Relaxed structures: Fm-3m Pt(100) on R-3m NaHoS2(10-14)

4 cells of Pt(100) on 1 of NaHoS2(10-14), with [001] along [1-210]; the film is strained by +1.3% and −0.1% in the plane and −0.9% along its normal. The learned potential PET-MAD placed the film on the substrate, for up to three pairs of terminations. DFT then relaxed up to 6 Å on each side of the interface, with the rest of the substrate held and the rest of the film rigid, and the same atoms of each slab alone.

The interface (Ho7Na7Pt24S14), relaxed in r2SCAN+rVV10:
52
Lattice="3.9324 0 0 0 7.9703 0 0 0 43.2" pbc="T T F"
S 1.969 6.377 7.049
Na 0.003 4.295 7.176
Ho 0.002 0.184 7.34
S 1.967 2.114 7.256
S 0 0.345 9.986
Ho 1.966 2.267 9.987
Na 1.965 6.213 9.977
S 3.931 4.143 10.078
Na 0 0.209 12.826
S 1.966 2.31 12.751
Ho 0 4.194 12.826
S 1.966 6.079 12.901
Na 1.966 2.15 15.625
S 0 4.25 15.55
Ho 1.966 6.135 15.625
S 0 0.049 15.7
S 1.966 6.191 18.349
Ho 0 0.105 18.424
Na 0 4.09 18.424
S 1.966 1.989 18.499
S 0.001 0.139 21.121
Ho 1.967 2.025 21.245
Na 1.968 5.987 21.172
S 0.001 3.888 21.318
Na 0 0.021 23.876
S 1.968 2.062 23.997
S 1.967 5.91 24.007
Ho 0.001 4.073 24.064
Pt 1.978 1.404 26.278
Pt 1.979 5.384 26.29
Pt 0.012 7.372 26.62
Pt 0.012 3.37 26.666
Pt 0.012 1.386 28.434
Pt 0.012 5.404 28.434
Pt 1.978 7.408 28.415
Pt 1.978 3.417 28.451
Pt 1.978 1.416 30.377
Pt 0.012 3.409 30.351
Pt 1.978 5.412 30.375
Pt 0.012 7.391 30.35
Pt 0.012 1.416 32.282
Pt 1.979 3.409 32.282
Pt 0.012 5.402 32.282
Pt 1.979 7.394 32.282
Pt 1.98 1.415 34.224
Pt 0.014 3.408 34.224
Pt 1.98 5.4 34.224
Pt 0.014 7.393 34.224
Pt 0.014 1.416 36.118
Pt 1.98 3.408 36.118
Pt 0.014 5.401 36.118
Pt 1.98 7.393 36.118

The strained slab of Fm-3m Pt(100) alone (Pt24), relaxed in r2SCAN+rVV10:
24
Lattice="3.9324 0 0 0 7.9703 0 0 0 23.04" pbc="T T F"
Pt 1.983 1.377 6.761
Pt 0.017 3.37 6.761
Pt 1.983 5.363 6.761
Pt 0.017 7.355 6.761
Pt 0.017 1.377 8.636
Pt 1.983 3.37 8.635
Pt 0.017 5.362 8.635
Pt 1.983 7.355 8.636
Pt 1.982 1.377 10.556
Pt 0.017 3.37 10.556
Pt 1.983 5.362 10.556
Pt 0.016 7.355 10.556
Pt 0.016 1.377 12.489
Pt 1.982 3.37 12.489
Pt 0.016 5.362 12.489
Pt 1.982 7.355 12.489
Pt 1.984 1.376 14.431
Pt 0.017 3.369 14.431
Pt 1.984 5.361 14.431
Pt 0.017 7.354 14.431
Pt 0.017 1.376 16.325
Pt 1.984 3.369 16.325
Pt 0.017 5.361 16.325
Pt 1.984 7.354 16.325
